Relaxed crystal structures

Cr2VWO8 (C2/m), relaxed in r2SCAN+U:
{"group": "C2/m", "cell": {"a": 9.088, "b": 5.968, "c": 4.543, "beta": 91.56}, "sites": [["Cr", "4e", 0.25, 0.25, 0], ["V", "2c", 0, 0, 0.5], ["W", "2d", 0, 0.5, 0.5], ["O", "4i", 0.1454, 0, 0.7932], ["O", "4i", 0.3474, 0, 0.2013], ["O", "8j", 0.0969, 0.2603, 0.304]]}

Cr3WO8 (P2), relaxed in r2SCAN+U:
{"group": "P2", "cell": {"a": 4.459, "b": 5.461, "c": 4.954, "beta": 91.15}, "sites": [["W", "1a", 0, 0.172, 0], ["Cr", "1b", 0, 0.8586, 0.5], ["Cr", "1c", 0.5, 0.6751, 0], ["Cr", "1d", 0.5, 0.3878, 0.5], ["O", "2e", 0.2236, 0.1418, 0.6779], ["O", "2e", 0.2304, 0.9088, 0.1709], ["O", "2e", 0.2647, 0.4046, 0.159], ["O", "2e", 0.2691, 0.6449, 0.6628]]}

Cr3MoO8 (P2), relaxed in r2SCAN+U:
{"group": "P2", "cell": {"a": 4.444, "b": 5.459, "c": 4.942, "beta": 91.03}, "sites": [["Mo", "1a", 0, 0.177, 0], ["Cr", "1b", 0, 0.8638, 0.5], ["Cr", "1c", 0.5, 0.6798, 0], ["Cr", "1d", 0.5, 0.3916, 0.5], ["O", "2e", 0.2236, 0.1459, 0.6773], ["O", "2e", 0.2314, 0.9129, 0.1714], ["O", "2e", 0.2654, 0.409, 0.1596], ["O", "2e", 0.2686, 0.6489, 0.663]]}

Cr3NbO8 (P2), relaxed in r2SCAN+U:
{"group": "P2", "cell": {"a": 4.462, "b": 5.486, "c": 4.925, "beta": 89.36}, "sites": [["Nb", "1a", 0, 0.177, 0], ["Cr", "1b", 0, 0.849, 0.5], ["Cr", "1c", 0.5, 0.6668, 0], ["Cr", "1d", 0.5, 0.3697, 0.5], ["O", "2e", 0.2314, 0.1194, 0.6654], ["O", "2e", 0.2289, 0.8843, 0.1663], ["O", "2e", 0.2739, 0.3966, 0.1684], ["O", "2e", 0.2704, 0.6292, 0.6685]]}
